Relaxed structures from a DFT study of a Si dangling bond (backed by two Si and one Ge, a centre of the Pb family) near the interface of SiO2 on Si0.75Ge0.25(001) strained to Si

They can include metastable forms and reference structures, such as a clean host or a free molecule. Learned potentials proposed many of the starting structures, and made any amorphous part.

A reaction's end (ClGe20H7O70Si113), relaxed in HSE06:
211
Lattice="10.8886 0 0 0 10.8886 0 0.5327 0.1803 30.2467" pbc="T T T"
O 2.831 8.193 0.18
O 8.332 2.715 0.273
Si 4.426 4.123 0.642
Si 1.676 7.096 0.614
Si 1.297 1.272 0.719
Si 3.947 9.316 0.652
Si 7.257 1.569 0.776
Si 7.472 7.38 0.778
Si 9.163 9.109 0.757
Si 9.453 3.777 0.856
Si 2.835 5.417 1.857
Si 2.829 0.031 1.987
Si 8.333 5.525 1.982
Si 0.108 8.2 1.975
Si 5.596 8.202 1.953
Si 5.689 2.77 2.062
Si 8.3 10.85 2.101
Si 0.059 2.599 2.184
Si 4.218 1.405 3.329
Si 1.515 4.068 3.315
Si 4.216 6.778 3.266
Si 7.006 4.151 3.402
Si 9.709 6.809 3.382
Si 1.476 9.548 3.353
Si 6.862 9.551 3.411
Si 9.619 1.277 3.523
Si 2.882 2.762 4.711
Ge 5.54 5.447 4.746
Si 2.879 8.17 4.654
Si 8.305 8.189 4.71
Si 8.317 2.757 4.776
Ge 0.15 5.408 4.756
Ge 0.127 10.818 4.843
Ge 5.513 10.912 4.787
Ge 1.52 1.399 6.147
Ge 1.543 6.833 6.126
Ge 6.949 6.843 6.143
Si 4.156 9.499 6.136
Ge 6.935 1.413 6.171
Si 4.194 4.081 6.155
Si 9.665 4.06 6.171
Si 9.611 9.477 6.191
Si 5.551 2.76 7.541
Si 2.873 5.448 7.536
Si 8.307 5.427 7.512
Si 5.544 8.196 7.522
Si 11.007 8.153 7.522
Si 2.842 10.87 7.52
Si 8.294 10.888 7.54
Si 11.011 2.729 7.551
Si 4.183 1.379 8.848
Si 9.633 1.376 8.909
Si 1.512 4.073 8.88
Si 6.95 4.085 8.89
Si 4.203 6.835 8.902
Si 9.653 6.79 8.865
Si 1.473 9.517 8.877
Si 6.916 9.538 8.883
Si 2.876 2.73 10.239
Si 8.297 8.161 10.196
Si 8.292 2.746 10.286
Ge 5.57 5.44 10.279
Ge 11.004 5.41 10.258
Si 2.849 8.21 10.261
Ge 5.519 10.915 10.251
Ge 10.986 10.862 10.284
Si 9.577 9.476 11.629
Ge 1.535 1.37 11.66
Ge 6.871 1.419 11.696
Si 4.205 4.053 11.658
Si 9.655 4.066 11.684
Ge 1.507 6.811 11.659
Ge 6.976 6.841 11.676
Si 4.16 9.579 11.669
Si 11.035 2.714 13.019
Si 2.906 5.423 13.02
Si 10.935 8.134 12.993
Si 5.555 8.25 12.973
Si 8.186 10.805 12.972
Si 5.5 2.779 13.15
Si 8.332 5.436 13.066
Si 2.86 10.915 13.127
Si 9.597 1.267 14.192
Si 4.28 6.86 14.306
Si 1.426 9.453 14.316
Si 1.543 4.073 14.366
Si 6.957 4.134 14.448
Si 6.83 9.539 14.449
Si 9.633 6.826 14.455
Si 4.146 1.433 14.583
Si 8.337 2.625 15.606
Si 2.801 8.092 15.628
Si 10.885 10.774 15.571
Ge 11.07 5.428 15.753
Ge 5.789 5.754 15.799
Si 8.261 8.223 15.78
Si 2.985 3.023 15.938
Ge 5.518 10.938 15.967
O 0.97 1.007 16.259
Si 9.961 3.685 16.887
Si 7.307 1.179 17.135
Si 4.24 4.632 17.069
Si 1.804 6.548 17.085
Si 3.991 9.423 17.083
Si 9.413 9.752 17.066
Si 0.673 2.104 17.41
O 2.177 2.75 17.415
Ge 7.006 7.134 17.506
O 3.039 5.618 17.618
O 8.364 10.901 17.61
H 9.467 4.1 18.205
O 5.128 4.136 18.335
H 3.459 2.007 18.371
O 6.974 2.112 18.416
O 1.081 7.174 18.391
O 9.978 8.941 18.374
Cl 2.484 10.138 18.351
O 4.322 1.611 18.55
Si 5.403 8.495 18.639
O 11.086 1.337 18.75
H 4.115 0.814 19.039
Si 6.336 3.414 19.123
Si 10.644 7.677 19.148
O 9.615 6.421 19.247
O 7.565 4.479 19.298
Si 8.042 6.021 19.442
O 5.857 9.849 19.481
O 4.827 7.473 19.789
Si 10.87 1.296 20.347
O 5.825 3.052 20.595
O 11.091 8.191 20.612
O 9.298 1.214 20.754
O 0.646 2.64 20.908
O 0.682 10.834 20.92
O 7.772 6.398 21.013
Si 5.637 10.36 21.013
O 4.64 0.728 21.164
O 3.239 2.929 21.261
Si 4.594 7.613 21.39
Si 4.706 2.319 21.482
O 1.595 4.962 21.646
Si 10.959 9.48 21.572
O 7.053 10.84 21.577
O 3.06 7.237 21.71
Si 1.773 3.345 21.812
O 4.97 9.13 21.826
O 9.381 9.726 21.843
Si 8.595 0.247 21.856
O 5.531 6.616 22.234
Si 7.049 6.116 22.439
Si 2.325 6.077 22.558
O 7.043 4.552 22.881
O 5.211 2.566 23.002
O 0.812 9.205 22.97
O 8.725 0.939 23.299
O 1.501 2.825 23.311
O 3.447 5.253 23.375
O 1.324 6.732 23.633
O 7.717 6.976 23.636
Si 6.221 3.518 23.831
H 1.966 3.22 24.053
Si 0.674 8.115 24.151
O 10.026 7.82 24.474
Si 8.087 1.213 24.746
O 7.205 2.564 24.682
O 5.358 4.392 24.887
Si 3.928 5.126 24.897
Si 8.612 7.256 24.951
O 7.184 10.816 25.184
O 1.387 8.668 25.471
O 2.772 4.203 25.569
O 4.048 6.58 25.572
O 9.323 1.46 25.756
O 8.794 5.858 25.76
O 7.972 8.389 25.924
O 5.451 8.827 25.972
H 2.842 10.635 26.104
Si 6.887 9.565 26.177
O 0.768 2.697 26.399
Si 4.539 7.669 26.662
Si 2.148 9.464 26.651
Si 10.162 2.252 26.876
Si 2.04 3.575 26.862
O 9.374 3.634 27.218
Si 8.989 5.213 27.231
O 3.241 8.418 27.275
O 3.116 2.633 27.605
O 5.299 4.157 27.662
O 6.918 10.19 27.677
O 1.619 4.792 27.824
O 5.381 6.837 27.779
O 1.077 9.967 27.758
O 5.366 1.457 27.995
O 7.601 5.386 28.031
O 10.184 6.043 27.97
O 10.349 1.201 28.101
Si 4.572 2.834 28.268
Si 6.025 5.455 28.331
Si 6.154 0.247 28.743
Si 0.588 5.538 28.811
Si 11.03 10.782 28.793
O 9.934 9.766 29.429
O 1.401 6.732 29.532
H 7.725 7.318 29.592
O 5.111 10.215 29.569
O 7.222 0.956 29.716
O 4.424 3.142 29.85
O 10.931 4.466 29.879
O 5.789 5.368 29.938
H 2.388 2.413 30.016
O 0.991 0.362 30.079

A reaction's end (ClGe20H7O70Si113), relaxed in HSE06:
211
Lattice="10.8886 0 0 0 10.8886 0 0.5327 0.1803 30.2467" pbc="T T T"
O 2.829 8.186 0.175
O 8.33 2.707 0.268
Si 4.411 4.114 0.646
Si 1.673 7.091 0.61
Si 3.949 9.308 0.642
Si 1.291 1.259 0.713
Si 7.256 1.558 0.764
Si 7.469 7.371 0.779
Si 9.16 9.097 0.759
Si 9.449 3.768 0.856
Si 2.826 5.412 1.859
Si 2.832 0.025 1.977
Si 8.33 5.516 1.981
Si 0.108 8.194 1.974
Si 5.593 8.194 1.95
Si 5.689 2.762 2.054
Si 8.298 10.844 2.095
Si 0.056 2.588 2.18
Si 4.218 1.4 3.32
Si 1.508 4.061 3.313
Si 4.212 6.773 3.264
Si 1.478 9.545 3.348
Si 7.003 4.144 3.398
Si 9.708 6.803 3.378
Si 6.861 9.547 3.404
Si 9.615 1.271 3.52
Si 2.882 2.758 4.703
Ge 5.539 5.443 4.741
Si 2.879 8.169 4.653
Si 8.304 8.187 4.702
Si 8.317 2.754 4.775
Ge 0.148 5.404 4.752
Ge 0.128 10.815 4.838
Ge 5.514 10.909 4.779
Ge 1.522 1.398 6.14
Si 4.191 4.077 6.149
Ge 1.54 6.831 6.122
Ge 6.949 6.842 6.136
Si 4.161 9.502 6.13
Ge 6.933 1.409 6.166
Si 9.666 4.059 6.169
Si 9.61 9.475 6.184
Si 11.018 2.731 7.545
Si 5.548 2.758 7.535
Si 2.872 5.447 7.531
Si 8.308 5.431 7.506
Si 5.548 8.198 7.515
Si 11.004 8.152 7.517
Si 2.85 10.876 7.514
Si 8.295 10.887 7.533
Si 4.181 1.387 8.854
Si 9.638 1.377 8.895
Si 1.513 4.075 8.882
Si 6.95 4.086 8.875
Si 4.205 6.837 8.891
Si 9.649 6.795 8.866
Si 1.483 9.515 8.86
Si 6.919 9.539 8.88
Si 8.297 8.168 10.203
Ge 5.519 10.914 10.246
Si 2.884 2.749 10.254
Si 8.297 2.752 10.265
Ge 5.575 5.444 10.262
Ge 11.002 5.413 10.256
Si 2.847 8.205 10.251
Ge 11.006 10.868 10.26
Si 9.614 9.484 11.607
Ge 1.533 1.378 11.655
Ge 6.881 1.427 11.672
Si 4.217 4.086 11.672
Si 9.644 4.072 11.677
Ge 1.51 6.806 11.659
Ge 6.968 6.836 11.673
Si 4.155 9.573 11.658
Si 8.231 10.83 12.924
Si 11.024 2.723 13.009
Si 10.945 8.134 12.993
Si 5.533 8.233 12.968
Si 5.536 2.804 13.132
Si 2.912 5.449 13.05
Si 8.328 5.441 13.07
Si 2.856 10.912 13.111
Si 9.585 1.301 14.202
Si 1.426 9.458 14.319
Si 6.904 9.515 14.345
Si 1.53 4.072 14.359
Si 4.244 6.91 14.375
Si 4.186 1.433 14.519
Si 6.964 4.155 14.481
Si 9.636 6.825 14.454
Si 10.848 10.763 15.544
Si 8.381 2.679 15.661
Si 2.813 8.209 15.734
Ge 11.101 5.462 15.757
Ge 5.75 5.756 15.831
Si 8.236 8.204 15.764
Ge 5.657 10.932 15.796
Si 2.997 2.999 15.883
O 0.941 0.938 16.301
Si 10.054 3.703 16.929
Si 4.09 9.669 17.046
Si 9.379 9.746 17.033
Si 7.313 1.185 17.103
Si 4.174 4.612 17.055
Si 1.794 6.602 17.126
Si 0.736 2.07 17.432
O 2.306 2.567 17.386
H 3.066 0.894 17.497
Ge 6.914 7.19 17.491
O 2.996 5.609 17.628
O 8.365 10.917 17.602
O 3.201 10.871 17.794
O 4.963 3.948 18.309
H 9.579 4.078 18.269
O 9.969 8.942 18.327
O 6.762 2.013 18.391
O 1.025 7.15 18.442
Si 5.363 8.596 18.679
O 11.137 1.337 18.788
Si 6.259 3.385 19.084
O 7.476 4.461 19.133
Si 10.559 7.668 19.142
H 2.759 10.353 19.071
O 9.528 6.409 19.155
Si 7.96 6.005 19.374
O 5.92 9.907 19.508
O 4.994 7.482 19.839
Cl 2.647 9.36 19.976
Si 10.802 1.365 20.371
O 5.764 3.069 20.57
O 10.861 8.187 20.638
O 9.211 1.332 20.718
O 0.589 2.713 20.916
O 7.751 6.273 20.971
Si 5.598 10.447 21.011
O 0.5 10.896 21.017
O 4.543 0.777 21.089
O 3.193 2.981 21.263
Si 4.694 7.661 21.433
Si 4.648 2.344 21.481
O 6.947 0.195 21.601
O 1.591 5.031 21.648
Si 10.773 9.504 21.574
O 3.166 7.238 21.741
Si 8.512 0.366 21.833
Si 1.73 3.409 21.812
O 9.19 9.788 21.787
O 5.08 9.176 21.875
O 5.604 6.665 22.313
Si 7.096 6.078 22.443
Si 2.37 6.11 22.565
O 7.035 4.521 22.902
O 5.177 2.569 22.994
O 0.616 9.21 22.97
O 8.741 1.001 23.292
O 1.448 2.892 23.312
O 3.454 5.234 23.38
O 1.391 6.801 23.635
O 7.873 6.923 23.584
Si 6.197 3.495 23.844
H 1.929 3.271 24.051
Si 0.683 8.145 24.171
Si 8.084 1.206 24.743
O 7.159 2.529 24.703
O 10.106 7.748 24.659
O 5.345 4.368 24.907
Si 3.92 5.111 24.907
Si 8.643 7.206 24.976
O 7.208 10.78 25.152
O 1.475 8.795 25.4
O 2.753 4.196 25.571
O 4.043 6.564 25.58
O 9.307 1.453 25.767
O 8.742 5.801 25.787
O 7.942 8.343 25.902
O 5.436 8.823 25.963
Si 6.884 9.543 26.154
H 2.916 10.69 26.225
O 0.755 2.687 26.412
Si 4.536 7.66 26.662
Si 2.185 9.498 26.664
Si 10.152 2.234 26.89
Si 2.03 3.565 26.867
O 9.361 3.605 27.257
Si 8.971 5.181 27.26
O 3.236 8.404 27.279
O 3.111 2.624 27.605
O 5.289 4.152 27.672
O 6.917 10.185 27.65
O 1.616 4.783 27.83
O 5.389 6.834 27.775
O 1.073 9.947 27.756
O 5.364 1.45 27.997
O 10.174 6.025 27.972
O 10.345 1.177 28.108
O 7.596 5.362 28.08
Si 4.565 2.825 28.271
Si 6.014 5.45 28.343
Si 6.157 0.235 28.727
Si 0.582 5.531 28.812
Si 11.028 10.759 28.794
O 9.931 9.742 29.429
O 1.393 6.728 29.53
H 7.722 7.314 29.593
O 5.119 10.198 29.557
O 7.227 0.94 29.704
O 4.415 3.13 29.855
O 10.933 4.461 29.885
O 5.76 5.373 29.948
H 2.371 2.397 30
O 0.986 0.338 30.084

A reaction's end (ClGe20H5O69Si113), relaxed in HSE06:
208
Lattice="10.8886 0 0 0 10.8886 0 0.5327 0.1803 30.2467" pbc="T T T"
O 2.83 8.192 0.18
O 8.33 2.714 0.274
Si 4.42 4.123 0.637
Si 1.675 7.096 0.614
Si 1.295 1.271 0.716
Si 3.948 9.316 0.651
Si 7.256 1.566 0.775
Si 7.471 7.38 0.784
Si 9.162 9.108 0.762
Si 9.448 3.778 0.858
Si 2.835 5.418 1.858
Si 2.828 0.031 1.985
Si 8.33 5.524 1.987
Si 0.108 8.199 1.977
Si 5.595 8.202 1.957
Si 5.686 2.769 2.057
Si 8.3 10.851 2.103
Si 0.059 2.6 2.183
Si 4.217 1.405 3.328
Si 1.514 4.068 3.317
Si 4.216 6.778 3.27
Si 7.003 4.149 3.403
Si 9.709 6.808 3.384
Si 1.477 9.548 3.355
Si 6.863 9.552 3.414
Si 9.619 1.279 3.525
Si 2.883 2.762 4.712
Ge 5.54 5.446 4.75
Si 2.88 8.171 4.659
Si 8.306 8.19 4.712
Si 8.317 2.758 4.78
Ge 0.152 5.408 4.759
Ge 0.128 10.819 4.845
Ge 5.513 10.913 4.789
Ge 1.543 6.834 6.131
Ge 6.952 6.843 6.146
Si 4.16 9.502 6.141
Ge 1.523 1.4 6.15
Ge 6.935 1.412 6.176
Si 4.194 4.08 6.159
Si 9.668 4.061 6.176
Si 9.613 9.478 6.194
Si 5.551 2.76 7.547
Si 2.874 5.448 7.541
Si 8.31 5.43 7.517
Si 5.548 8.197 7.525
Si 11.008 8.154 7.528
Si 2.847 10.874 7.526
Si 8.296 10.888 7.544
Si 11.016 2.731 7.555
Si 4.184 1.384 8.862
Si 9.637 1.376 8.91
Si 1.515 4.074 8.889
Si 6.953 4.086 8.892
Si 4.208 6.835 8.904
Si 9.654 6.793 8.875
Si 1.479 9.517 8.879
Si 6.92 9.538 8.89
Si 8.299 8.165 10.21
Si 2.881 2.74 10.259
Si 8.296 2.748 10.286
Ge 5.575 5.441 10.282
Ge 11.006 5.411 10.268
Si 2.853 8.207 10.264
Ge 5.522 10.913 10.259
Ge 10.995 10.865 10.284
Si 9.594 9.481 11.633
Ge 1.532 1.374 11.671
Ge 6.879 1.421 11.697
Si 4.215 4.068 11.678
Si 9.653 4.067 11.692
Ge 1.517 6.806 11.667
Ge 6.977 6.837 11.687
Si 4.162 9.573 11.675
Si 11.03 2.719 13.033
Si 2.913 5.434 13.05
Si 10.945 8.131 12.998
Si 5.551 8.241 12.983
Si 8.209 10.819 12.97
Si 8.335 5.434 13.081
Si 2.859 10.911 13.127
Si 5.519 2.784 13.155
Si 9.591 1.285 14.224
Si 1.425 9.455 14.323
Si 1.549 4.064 14.378
Si 4.273 6.883 14.354
Si 6.865 9.528 14.421
Si 6.966 4.135 14.475
Si 9.649 6.82 14.462
Si 4.161 1.428 14.565
Si 10.885 10.776 15.577
Si 8.357 2.651 15.665
Si 2.805 8.147 15.683
Ge 11.092 5.435 15.769
Ge 5.778 5.739 15.827
Si 8.277 8.221 15.777
Si 2.99 2.989 15.938
Ge 5.565 10.927 15.905
O 0.998 0.98 16.266
Si 10.03 3.675 16.924
Si 7.299 1.168 17.138
Si 4.208 4.601 17.064
Si 1.815 6.569 17.106
Si 4.044 9.502 17.097
Si 9.415 9.757 17.074
Si 0.745 2.078 17.427
O 2.25 2.696 17.425
Ge 7.013 7.126 17.487
O 3.034 5.611 17.628
O 8.363 10.903 17.621
O 5.038 3.986 18.319
H 9.572 4.079 18.26
O 6.81 2.018 18.439
O 1.097 7.202 18.415
O 9.977 8.941 18.379
Cl 2.799 10.508 18.413
Si 5.438 8.502 18.619
O 11.093 1.316 18.748
Si 6.315 3.405 19.107
O 7.551 4.458 19.192
O 9.617 6.414 19.238
Si 10.641 7.68 19.158
Si 8.043 6.001 19.403
O 5.964 9.829 19.452
O 4.832 7.492 19.766
Si 10.87 1.302 20.343
O 5.802 3.113 20.591
O 11.066 8.192 20.628
O 9.293 1.233 20.743
O 0.641 2.655 20.89
Si 5.637 10.405 20.938
O 0.668 10.84 20.933
O 4.649 0.786 21.009
O 7.751 6.326 20.978
O 3.229 2.951 21.267
Si 4.592 7.662 21.364
Si 4.695 2.336 21.463
O 1.593 4.987 21.629
Si 10.931 9.491 21.576
O 7.027 10.895 21.572
O 3.065 7.259 21.69
Si 8.576 0.27 21.843
Si 1.758 3.369 21.798
O 4.932 9.197 21.761
O 9.349 9.739 21.826
O 5.545 6.694 22.228
Si 7.036 6.115 22.421
Si 2.331 6.099 22.539
O 6.986 4.557 22.877
O 5.21 2.528 22.986
O 0.777 9.223 22.979
O 8.722 0.949 23.291
O 1.469 2.858 23.298
O 3.454 5.274 23.356
O 1.336 6.754 23.619
O 7.751 6.958 23.603
Si 6.194 3.501 23.827
H 1.921 3.261 24.044
Si 0.673 8.123 24.153
O 10.036 7.808 24.498
Si 8.082 1.215 24.739
O 7.194 2.564 24.676
O 5.317 4.353 24.886
Si 3.909 5.128 24.886
Si 8.612 7.245 24.941
O 7.182 10.815 25.176
O 1.398 8.68 25.465
O 2.732 4.227 25.55
O 4.055 6.576 25.567
O 9.316 1.463 25.751
O 8.779 5.848 25.757
O 7.955 8.379 25.901
O 5.441 8.832 25.97
H 2.852 10.638 26.126
Si 6.882 9.564 26.167
O 0.762 2.696 26.403
Si 4.538 7.666 26.661
Si 2.151 9.464 26.656
Si 10.155 2.249 26.875
Si 2.035 3.579 26.854
O 9.367 3.63 27.221
Si 8.988 5.21 27.229
O 3.237 8.408 27.278
O 3.13 2.641 27.573
O 5.316 4.155 27.66
O 6.919 10.188 27.668
O 1.625 4.784 27.836
O 5.385 6.837 27.775
O 1.074 9.961 27.76
O 5.368 1.455 27.997
O 7.609 5.395 28.042
O 10.192 6.04 27.955
O 10.343 1.194 28.097
Si 4.577 2.837 28.258
Si 6.03 5.457 28.332
Si 6.157 0.243 28.739
Si 0.587 5.538 28.81
Si 11.026 10.778 28.793
O 9.93 9.762 29.432
O 1.399 6.733 29.532
H 7.725 7.32 29.598
O 5.114 10.21 29.567
O 7.226 0.95 29.714
O 4.414 3.149 29.839
O 10.921 4.473 29.879
O 5.787 5.37 29.938
H 2.385 2.408 30.007
O 0.986 0.361 30.079
